Relaxed structures from a DFT study of Al on Hf's site in HfO2 (Pca21)

They can include metastable forms, forms that only their symmetry keeps from distorting, and reference structures, such as a clean host or a free molecule. Many lattices were held, and may come from another functional. Learned potentials proposed many of the starting structures, and made any amorphous part.

A supercell with the defect (1 Al, 47 Hf and 96 O atoms, net moment 1 μB), relaxed in HSE06:
144
Lattice="-5.2461 -10.0602 5.0588 -5.2461 5.0301 -10.1176 5.2461 -5.0301 -10.1176" pbc="T T T"
Hf -0.241 -1.183 -17.639
O -1.445 -4.815 -16.439
O -1.511 0.11 -16.358
O -3.222 -2.55 -15.856
O -0.797 -2.183 -15.816
Hf -2.451 -6.198 -15.161
Hf 0.164 -3.856 -15.163
Al -2.217 -1.129 -14.935
O -3.714 -0.224 -14.044
O -3.828 -5.207 -13.913
O -1.208 -4.851 -13.912
O -1.177 0.137 -13.899
O -4.531 -7.883 -13.369
O -1.915 -7.212 -13.376
O 0.721 -2.869 -13.368
O -1.911 -2.17 -13.363
O -4.543 -2.886 -13.339
Hf 2.459 -3.868 -12.655
Hf -2.782 1.136 -12.688
Hf -2.808 -8.892 -12.636
Hf -5.425 -6.223 -12.628
Hf -0.171 -6.209 -12.643
Hf -2.782 -3.839 -12.63
Hf -0.151 -1.194 -12.618
O -4.07 -10.243 -11.373
O -1.422 -9.873 -11.37
O -4.037 -5.22 -11.378
O 1.226 -5.222 -11.408
O -1.405 -4.852 -11.387
O 3.849 -4.833 -11.374
O -4.022 -0.187 -11.428
O -1.404 0.19 -11.381
O 1.92 -2.858 -10.869
O -5.949 -2.168 -10.853
O -3.337 -7.891 -10.836
O -5.957 -7.218 -10.845
O -0.704 -7.202 -10.832
O -3.327 -2.86 -10.827
O -0.71 -2.18 -10.837
O -3.328 2.165 -10.837
Hf -2.449 -11.235 -10.1
Hf -5.09 -8.894 -10.099
Hf 0.172 -8.882 -10.106
Hf -2.46 -6.204 -10.115
Hf 2.802 -6.198 -10.126
Hf -5.078 -3.855 -10.117
Hf 0.187 -3.862 -10.118
Hf -2.442 -1.17 -10.114
Hf -5.06 1.186 -10.13
O -3.845 -5.219 -8.851
O 1.414 -5.223 -8.897
O -1.223 -4.826 -8.863
O -3.845 -0.178 -8.876
O -6.467 0.197 -8.86
O -1.21 0.188 -8.854
O -3.818 -10.251 -8.844
O -1.195 -9.876 -8.838
O -6.462 -4.84 -8.849
O 4.034 -4.843 -8.816
O 3.337 -7.214 -8.35
O 0.719 -2.827 -8.363
O -1.898 -12.232 -8.307
O -4.548 -7.898 -8.3
O 0.727 -7.884 -8.291
O -7.155 -7.219 -8.324
O -1.928 -7.208 -8.318
O -4.552 -2.85 -8.312
O -7.165 -2.165 -8.319
O -1.929 -2.162 -8.306
O -4.564 2.178 -8.289
Hf -0.168 -11.225 -7.556
Hf -2.794 -8.888 -7.58
Hf 2.473 -8.889 -7.647
Hf -5.428 -6.206 -7.579
Hf -0.182 -6.18 -7.608
Hf -2.81 -3.856 -7.583
Hf -8.05 -3.85 -7.585
Hf -5.425 -1.174 -7.588
Hf -0.173 -1.183 -7.586
Hf -2.815 1.18 -7.586
Hf 2.434 -3.893 -7.538
O 1.045 -5.054 -6.464
O -4.037 -10.244 -6.311
O 1.212 -10.105 -6.313
O -1.427 -9.881 -6.303
O -9.281 -5.209 -6.321
O -4.069 -5.208 -6.321
O -1.489 -4.878 -6.325
O -6.676 -4.836 -6.318
O -4.052 -0.177 -6.336
O -1.428 0.195 -6.321
O -0.694 -12.216 -5.759
O -3.313 -7.883 -5.784
O -5.953 -7.195 -5.772
O -0.62 -7.208 -5.78
O -8.599 -2.82 -5.803
O -3.349 -2.85 -5.783
O 1.905 -2.817 -5.785
O -5.962 -2.159 -5.784
O -0.72 -2.183 -5.798
O -3.361 2.192 -5.782
Hf -5.077 -8.882 -5.053
Hf -5.085 -3.851 -5.053
Hf 0.184 -3.869 -5.071
Hf -2.45 -1.179 -5.065
Hf 0.171 -13.926 -5.04
Hf -2.464 -11.259 -5.033
Hf 0.12 -8.901 -4.987
Hf -7.707 -6.209 -5.049
Hf -2.459 -6.202 -5.047
O -3.832 -10.228 -3.79
O -1.215 -9.882 -3.783
O -9.084 -5.211 -3.791
O -3.82 -5.211 -3.798
O -1.18 -4.863 -3.802
O -6.455 -4.847 -3.787
O -3.834 -0.194 -3.81
O -1.209 0.177 -3.791
O -4.535 -7.871 -3.253
O -1.896 -7.219 -3.266
O -1.907 -2.179 -3.259
O -1.919 -12.236 -3.237
O -7.169 -7.201 -3.243
O -4.536 -2.862 -3.245
O 0.72 -2.89 -3.237
Hf -0.141 -6.208 -2.552
Hf -2.808 -8.88 -2.515
Hf -5.427 -6.202 -2.52
Hf -2.787 -3.854 -2.523
Hf -0.158 -1.191 -2.529
O -4.049 -10.231 -1.264
O -1.414 -9.873 -1.262
O -4.037 -5.213 -1.265
O -1.398 -4.843 -1.276
O -3.335 -7.883 -0.72
O -5.962 -7.204 -0.725
O -3.324 -2.863 -0.718
O -0.702 -2.172 -0.739
Hf -2.454 -11.229 0.006
Hf -5.085 -8.882 0.009
Hf -2.441 -6.206 -0.013
O -3.839 -10.25 1.268
O -3.824 -5.22 1.264
O -4.543 -7.878 1.808
